Relaxed structures: Fm-3m Au(110) on Pnma Sr3GeO(100)

6 cells of Au(110) on 1 of Sr3GeO(100), with [1-1-1] along [001]; the film is strained by +0.1% and +0.0% in the plane and +0.1% along its normal. The learned potential PET-MAD placed the film on the substrate, for up to three pairs of terminations. DFT then relaxed up to 6 Å on each side of the interface, with the rest of the substrate held and the rest of the film rigid, and the same atoms of each slab alone.

The interface (Au48Ge14O14Sr42), relaxed in r2SCAN+rVV10:
118
Lattice="7.1282 0 0 0 10.0686 0 0 0 50.4" pbc="T T F"
Sr 6.179 5.039 7.394
Sr 1.11 0.029 7.45
Sr 3.781 2.507 8.611
O 4.014 5.009 8.626
Sr 3.358 7.479 8.589
O 3.233 10.053 8.699
Ge 0.01 2.479 8.943
Ge 0.103 7.492 8.915
Sr 5.468 9.826 10.21
Sr 1.79 4.812 10.457
Sr 5.325 5.294 10.623
Sr 1.973 0.207 10.787
Ge 3.589 7.576 12.195
Sr 6.764 2.494 12.26
O 0.009 5.019 12.324
Sr 0.384 7.553 12.326
O 7.096 10.065 12.315
Ge 3.527 2.583 12.381
Sr 5.174 5.329 13.903
Sr 5.174 9.774 13.903
Sr 1.61 0.295 14.245
Sr 1.61 4.74 14.245
Ge 7.101 7.551 15.736
Sr 3.969 2.517 15.808
O 3.564 0 15.853
O 3.564 5.034 15.853
Sr 3.159 7.551 15.898
Ge 0.027 2.517 15.97
Sr 5.518 5.329 17.461
Sr 5.518 9.774 17.461
Sr 1.954 0.295 17.803
Sr 1.954 4.74 17.803
Ge 3.591 7.551 19.294
O 0 0 19.412
Sr 6.723 2.517 19.367
O 0 5.034 19.412
Ge 3.537 2.517 19.529
Sr 0.405 7.551 19.457
Sr 5.174 5.329 21.02
Sr 5.174 9.774 21.02
Sr 1.61 0.295 21.362
Sr 1.61 4.74 21.362
Sr 3.969 2.517 22.925
Ge 7.101 7.551 22.853
O 3.564 0 22.97
O 3.564 5.034 22.97
Sr 3.159 7.551 23.015
Ge 0.027 2.517 23.087
Sr 5.518 5.329 24.578
Sr 5.518 9.774 24.578
Sr 1.954 0.295 24.92
Sr 1.954 4.74 24.92
Sr 6.803 2.52 26.458
O 7.114 5.052 26.486
Ge 3.585 7.488 26.464
Sr 0.323 7.558 26.493
O 0.048 10.046 26.497
Ge 3.584 2.513 26.558
Sr 5.154 9.892 28.002
Sr 1.747 4.891 28.248
Sr 5.339 5.184 28.499
Sr 1.605 0.102 28.693
Ge 7.032 2.514 29.746
Sr 3.691 2.483 29.89
O 3.305 5.02 29.924
Ge 0.008 7.627 29.877
O 3.779 10.041 29.875
Sr 3.434 7.562 30.052
Sr 5.545 0.062 31.726
Au 1.317 1.724 31.679
Au 5.887 3.681 31.666
Au 5.881 6.504 31.761
Sr 1.845 4.848 31.967
Au 1.129 8.173 32.141
Au 3.745 2.44 33.093
Au 3.677 7.598 33.129
Au 4.527 5.055 33.79
Au 1.505 1.407 34.343
Au 6.39 3.078 34.34
Au 6.257 8.218 34.275
Au 3.892 9.985 34.428
Au 1.461 6.616 34.481
Au 1.696 4.053 35.539
Au 6.316 0.596 35.717
Au 6.387 5.619 35.822
Au 1.548 9.061 35.82
Au 3.981 2.355 35.891
Au 3.992 7.282 35.873
Au 1.583 1.508 37.216
Au 6.402 3.121 37.232
Au 3.985 4.803 37.187
Au 6.362 8.17 37.235
Au 1.618 6.456 37.285
Au 3.976 9.839 37.275
Au 6.366 0.611 38.709
Au 3.99 2.289 38.709
Au 1.614 3.967 38.709
Au 6.366 5.645 38.709
Au 3.99 7.323 38.709
Au 1.614 9.001 38.709
Au 1.615 1.45 40.123
Au 6.367 3.128 40.123
Au 3.991 4.806 40.123
Au 1.615 6.484 40.123
Au 6.367 8.162 40.123
Au 3.991 9.841 40.123
Au 6.366 0.617 41.707
Au 3.99 2.295 41.707
Au 1.614 3.973 41.707
Au 6.366 5.651 41.707
Au 3.99 7.329 41.707
Au 1.614 9.007 41.707
Au 1.614 1.457 42.963
Au 6.366 3.135 42.963
Au 3.99 4.813 42.963
Au 1.614 6.491 42.963
Au 6.366 8.169 42.963
Au 3.99 9.847 42.963

The strained slab of Fm-3m Au(110) alone (Au48), relaxed in r2SCAN+rVV10:
48
Lattice="7.1282 0 0 0 10.0686 0 0 0 23.04" pbc="T T F"
Au 6.381 0.58 6.543
Au 4.005 2.258 6.543
Au 1.629 3.936 6.543
Au 6.381 5.614 6.543
Au 4.005 7.293 6.543
Au 1.629 8.971 6.543
Au 1.628 1.42 7.807
Au 6.38 3.098 7.807
Au 4.004 4.776 7.807
Au 1.628 6.454 7.807
Au 6.38 8.132 7.807
Au 4.004 9.81 7.807
Au 6.378 0.582 9.379
Au 4.002 2.26 9.379
Au 1.625 3.938 9.379
Au 6.378 5.616 9.379
Au 4.002 7.294 9.379
Au 1.625 8.972 9.379
Au 1.625 1.421 10.77
Au 6.377 3.099 10.77
Au 4.001 4.777 10.77
Au 1.625 6.456 10.77
Au 6.377 8.134 10.77
Au 4.001 9.812 10.77
Au 6.377 0.583 12.264
Au 4.001 2.261 12.264
Au 1.625 3.939 12.264
Au 6.377 5.617 12.264
Au 4.001 7.295 12.264
Au 1.625 8.973 12.264
Au 1.626 1.422 13.677
Au 6.378 3.1 13.677
Au 4.002 4.778 13.677
Au 1.626 6.456 13.677
Au 6.378 8.134 13.677
Au 4.002 9.812 13.677
Au 6.376 0.588 15.261
Au 4 2.267 15.261
Au 1.624 3.945 15.261
Au 6.376 5.623 15.261
Au 4 7.301 15.261
Au 1.624 8.979 15.261
Au 1.625 1.429 16.518
Au 6.377 3.107 16.518
Au 4.001 4.785 16.518
Au 1.625 6.463 16.518
Au 6.377 8.141 16.518
Au 4.001 9.819 16.518

The interface (Au48Ge14O14Sr42), relaxed in r2SCAN+rVV10:
118
Lattice="7.1282 0 0 0 10.0686 0 0 0 50.4" pbc="T T F"
Sr 1.279 0.061 7.349
Sr 1.278 4.978 7.347
Sr 3.939 2.519 8.424
O 3.374 0.057 8.645
O 3.373 4.974 8.641
Sr 3.493 7.553 8.677
Ge 0.22 7.553 8.767
Ge 0.11 2.516 8.874
Sr 5.58 5.208 10.098
Sr 5.577 9.895 10.099
Sr 2.047 0.258 10.711
Sr 2.046 4.777 10.709
Ge 3.642 7.553 12.061
O 7.118 0.014 12.199
Sr 6.74 2.518 12.19
O 7.119 5.019 12.198
Sr 0.336 7.552 12.172
Ge 3.582 2.519 12.373
Sr 5.174 5.329 13.795
Sr 5.174 9.774 13.795
Sr 1.61 0.295 14.137
Sr 1.61 4.74 14.137
Ge 7.101 7.551 15.628
O 3.564 0 15.745
Sr 3.969 2.517 15.7
O 3.564 5.034 15.745
Sr 3.159 7.551 15.79
Ge 0.027 2.517 15.862
Sr 5.518 5.329 17.353
Sr 5.518 9.774 17.353
Sr 1.954 0.295 17.695
Sr 1.954 4.74 17.695
Ge 3.591 7.551 19.186
O 0 0 19.303
Sr 6.723 2.517 19.258
O 0 5.034 19.303
Sr 0.405 7.551 19.348
Ge 3.537 2.517 19.421
Sr 5.174 5.329 20.912
Sr 5.174 9.774 20.912
Sr 1.61 0.295 21.254
Sr 1.61 4.74 21.254
Ge 7.101 7.551 22.745
Sr 3.969 2.517 22.817
O 3.564 0 22.862
O 3.564 5.034 22.862
Sr 3.159 7.551 22.907
Ge 0.027 2.517 22.979
Sr 5.518 5.329 24.47
Sr 5.518 9.774 24.47
Sr 1.954 0.295 24.812
Sr 1.954 4.74 24.812
Ge 3.555 7.553 26.233
Sr 6.836 2.517 26.372
O 0.013 5.042 26.376
Sr 0.337 7.542 26.379
O 0.018 10.052 26.372
Ge 3.535 2.51 26.479
Sr 5.042 5.197 27.967
Sr 5.059 9.903 27.968
Sr 1.555 0.093 28.494
Sr 1.533 4.913 28.546
Ge 6.722 2.492 29.54
Ge 6.868 7.554 29.517
O 3.613 5.041 29.866
O 3.618 10.016 29.864
Sr 3.399 2.482 30.179
Sr 3.178 7.557 30.34
Sr 5.544 4.952 31.532
Sr 5.619 10.027 31.524
Au 0.552 2.528 31.788
Au 0.315 7.435 31.887
Au 2.083 0.608 32.987
Au 2.097 5.639 33.006
Au 4.326 2.388 33.161
Au 4.417 7.425 33.179
Au 1.816 3.193 34.25
Au 1.846 8.22 34.197
Au 6.698 1.445 34.309
Au 6.734 6.425 34.397
Au 4.317 4.816 34.474
Au 4.317 9.862 34.457
Au 6.66 8.999 35.74
Au 6.648 3.945 35.786
Au 1.865 0.601 35.857
Au 1.892 5.641 35.892
Au 4.281 2.288 35.965
Au 4.283 7.335 35.969
Au 1.863 3.107 37.248
Au 1.859 8.158 37.243
Au 6.659 1.421 37.29
Au 4.277 4.789 37.334
Au 6.659 6.471 37.302
Au 4.272 9.825 37.328
Au 1.892 0.584 38.778
Au 4.268 2.262 38.778
Au 6.644 3.94 38.778
Au 1.892 5.618 38.778
Au 4.268 7.296 38.778
Au 6.644 8.974 38.778
Au 6.646 1.423 40.192
Au 1.893 3.101 40.192
Au 4.269 4.779 40.192
Au 6.646 6.457 40.192
Au 1.893 8.135 40.192
Au 4.269 9.813 40.192
Au 1.891 0.578 41.776
Au 4.268 2.256 41.776
Au 6.644 3.934 41.776
Au 1.891 5.612 41.776
Au 4.268 7.291 41.776
Au 6.644 8.969 41.776
Au 6.644 1.416 43.032
Au 1.892 3.094 43.032
Au 4.268 4.772 43.032
Au 6.644 6.45 43.032
Au 1.892 8.129 43.032
Au 4.268 9.807 43.032
